Relaxed crystal structures

TaZn2 (P63/mmc), relaxed in r2SCAN:
{"group": "P6_3/mmc", "cell": {"a": 4.994, "c": 16.161}, "sites": [["Ta", "4e", 0, 0, 0.0913], ["Ta", "4f", "1/3", "2/3", 0.1565], ["Zn", "4f", "1/3", "2/3", 0.6268], ["Zn", "6g", 0.5, 0, 0], ["Zn", "6h", 0.8392, 0.6784, 0.25]]}

Ta6Zn7 (R-3m), relaxed in r2SCAN:
{"group": "R-3m", "cell": {"a": 5.016, "c": 27.308}, "sites": [["Zn", "3a", 0, 0, 0], ["Zn", "18h", 0.836, 0.164, 0.2582], ["Ta", "6c", 0, 0, 0.1648], ["Ta", "6c", 0, 0, 0.3506], ["Ta", "6c", 0, 0, 0.4544]]}

TaZn (Fd-3m), relaxed in r2SCAN:
{"group": "Fd-3m", "origin": 2, "cell": {"a": 11.443}, "sites": [["Ta", "48f", 0.3095, 0.125, 0.125], ["Zn", "32e", 0.292, 0.292, 0.292], ["Zn", "16d", 0.5, 0.5, 0.5]]}

Ta5Zn18 (P-3m1), relaxed in r2SCAN:
{"group": "P-3m1", "cell": {"a": 5.483, "c": 13.39}, "sites": [["Ta", "2d", "1/3", "2/3", 0.1697], ["Ta", "2d", "2/3", "1/3", 0.3305], ["Ta", "1b", 0, 0, 0.5], ["Zn", "3e", 0.5, 0, 0], ["Zn", "6i", 0.8376, 0.1624, 0.1582], ["Zn", "6i", 0.1655, 0.8345, 0.3327], ["Zn", "3f", 0.5, 0, 0.5]]}

Ta6Zn17 (P4/mmm), no spin, relaxed in r2SCAN:
{"group": "P4/mmm", "cell": {"a": 5.465, "c": 11.672}, "sites": [["Ta", "2f", 0, 0.5, 0], ["Ta", "4i", 0, 0.5, 0.3329], ["Zn", "1c", 0.5, 0.5, 0], ["Zn", "8r", 0.2449, 0.2449, 0.1642], ["Zn", "2g", 0, 0, 0.3336], ["Zn", "2h", 0.5, 0.5, 0.3298], ["Zn", "4k", 0.2509, 0.2509, 0.5]]}

Ta4Zn11 (I4/mmm), no spin, relaxed in r2SCAN:
{"group": "I4/mmm", "cell": {"a": 7.797, "c": 7.634}, "sites": [["Ta", "8h", 0.256, 0.256, 0], ["Zn", "2b", 0, 0, 0.5], ["Zn", "4c", 0, 0.5, 0], ["Zn", "16n", 0, 0.2449, 0.2417]]}

Ta5Zn18 (C2/m), relaxed in r2SCAN:
{"group": "C2/m", "cell": {"a": 10.922, "b": 7.748, "c": 8.674, "beta": 108.29}, "sites": [["Ta", "2b", 0, 0.5, 0], ["Ta", "4i", 0.1671, 0, 0.6638], ["Ta", "4i", 0.3352, 0, 0.3348], ["Zn", "4i", 0.2431, 0, -0.0006], ["Zn", "4i", 0.0815, 0, 0.3249], ["Zn", "4i", 0.5834, 0, 0.3316], ["Zn", "8j", 0.0823, 0.2438, 0.8382], ["Zn", "8j", 0.1637, 0.2447, 0.1625], ["Zn", "4f", 0.25, 0.25, 0.5], ["Zn", "4h", 0, 0.2489, 0.5]]}

Ta5Zn18 (Pmmm), no spin, relaxed in r2SCAN:
{"group": "Pmmm", "cell": {"a": 16.297, "b": 5.451, "c": 3.92}, "sites": [["Ta", "2k", 0.1671, 0.5, 0], ["Ta", "2i", 0.3302, 0, 0], ["Ta", "1f", 0.5, 0.5, 0], ["Zn", "1e", 0, 0.5, 0], ["Zn", "2i", 0.1559, 0, 0], ["Zn", "2k", 0.3328, 0.5, 0], ["Zn", "1b", 0.5, 0, 0], ["Zn", "4z", 0.0809, 0.2488, 0.5], ["Zn", "4z", 0.2477, 0.2476, 0.5], ["Zn", "4z", 0.4161, 0.2487, 0.5]]}

Ta5Zn18 (P4/mmm), relaxed in r2SCAN:
{"group": "P4/mmm", "cell": {"a": 3.939, "c": 21.968}, "sites": [["Ta", "2g", 0, 0, 0.151], ["Ta", "2g", 0, 0, 0.3254], ["Ta", "1b", 0, 0, 0.5], ["Zn", "1a", 0, 0, 0], ["Zn", "4i", 0, 0.5, 0.0661], ["Zn", "2h", 0.5, 0.5, 0.1504], ["Zn", "4i", 0, 0.5, 0.2382], ["Zn", "2h", 0.5, 0.5, 0.3255], ["Zn", "4i", 0, 0.5, 0.4128], ["Zn", "1d", 0.5, 0.5, 0.5]]}

Ta5Zn18 (P4/mmm), no spin, relaxed in r2SCAN:
{"group": "P4/mmm", "cell": {"a": 3.914, "c": 22.479}, "sites": [["Ta", "2g", 0, 0, 0.1583], ["Ta", "2g", 0, 0, 0.3282], ["Ta", "1b", 0, 0, 0.5], ["Zn", "1c", 0.5, 0.5, 0], ["Zn", "4i", 0, 0.5, 0.0723], ["Zn", "2h", 0.5, 0.5, 0.1559], ["Zn", "4i", 0, 0.5, 0.2431], ["Zn", "2h", 0.5, 0.5, 0.3288], ["Zn", "4i", 0, 0.5, 0.4142], ["Zn", "1d", 0.5, 0.5, 0.5]]}

Ta6Zn17 (P-3m1), relaxed in r2SCAN:
{"group": "P-3m1", "cell": {"a": 4.987, "c": 16.458}, "sites": [["Ta", "2c", 0, 0, 0.2245], ["Ta", "2d", "1/3", "2/3", 0.2838], ["Ta", "2d", "1/3", "2/3", 0.4698], ["Zn", "2d", "1/3", "2/3", -0.0017], ["Zn", "6i", 0.4969, 0.5031, 0.1315], ["Zn", "2d", "2/3", "1/3", 0.2527], ["Zn", "6i", 0.8333, 0.1667, 0.3766], ["Zn", "1b", 0, 0, 0.5]]}

Ta5Zn18 (P4/mmm), no spin, relaxed in r2SCAN:
{"group": "P4/mmm", "cell": {"a": 5.841, "c": 9.944}, "sites": [["Ta", "1c", 0.5, 0.5, 0], ["Ta", "4i", 0, 0.5, 0.3181], ["Zn", "2f", 0, 0.5, 0], ["Zn", "8r", 0.2219, 0.2219, 0.1427], ["Zn", "2g", 0, 0, 0.3329], ["Zn", "2h", 0.5, 0.5, 0.2988], ["Zn", "4k", 0.263, 0.263, 0.5]]}

Ta5Zn18 (I4mm), relaxed in r2SCAN:
{"group": "I4mm", "cell": {"a": 3.898, "c": 45.257}, "sites": [["Ta", "2a", 0, 0, 0.0749], ["Ta", "2a", 0, 0, 0.1599], ["Ta", "2a", 0, 0, 0.2455], ["Ta", "2a", 0, 0, 0.3309], ["Ta", "2a", 0, 0, 0.4157], ["Zn", "2a", 0, 0, -0.0013], ["Zn", "2a", 0, 0, 0.5741], ["Zn", "2a", 0, 0, 0.6599], ["Zn", "2a", 0, 0, 0.7455], ["Zn", "2a", 0, 0, 0.831], ["Zn", "2a", 0, 0, 0.9181], ["Zn", "4b", 0, 0.5, 0.0326], ["Zn", "4b", 0, 0.5, 0.1173], ["Zn", "4b", 0, 0.5, 0.2027], ["Zn", "4b", 0, 0.5, 0.2883], ["Zn", "4b", 0, 0.5, 0.3736], ["Zn", "4b", 0, 0.5, 0.4615]]}

TaZn4 (P4/mmm), no spin, relaxed in r2SCAN:
{"group": "P4/mmm", "cell": {"a": 3.965, "c": 14.209}, "sites": [["Ta", "2g", 0, 0, 0.2316], ["Ta", "1b", 0, 0, 0.5], ["Zn", "1a", 0, 0, 0], ["Zn", "4i", 0, 0.5, 0.1011], ["Zn", "2h", 0.5, 0.5, 0.2311], ["Zn", "4i", 0, 0.5, 0.3658], ["Zn", "1d", 0.5, 0.5, 0.5]]}

Ta4Mn2Zn13 (P4mm), relaxed in r2SCAN:
{"group": "P4mm", "cell": {"a": 3.966, "c": 18.156}, "sites": [["Mn", "1a", 0, 0, 0], ["Mn", "1b", 0.5, 0.5, 0.1861], ["Ta", "1a", 0, 0, 0.1861], ["Ta", "1a", 0, 0, 0.397], ["Ta", "1a", 0, 0, 0.6065], ["Ta", "1a", 0, 0, 0.8161], ["Zn", "1b", 0.5, 0.5, 0.3956], ["Zn", "1b", 0.5, 0.5, 0.6066], ["Zn", "1b", 0.5, 0.5, 0.8158], ["Zn", "2c", 0.5, 0, 0.0821], ["Zn", "2c", 0.5, 0, 0.2922], ["Zn", "2c", 0.5, 0, 0.5016], ["Zn", "2c", 0.5, 0, 0.7112], ["Zn", "2c", 0.5, 0, 0.9181]]}
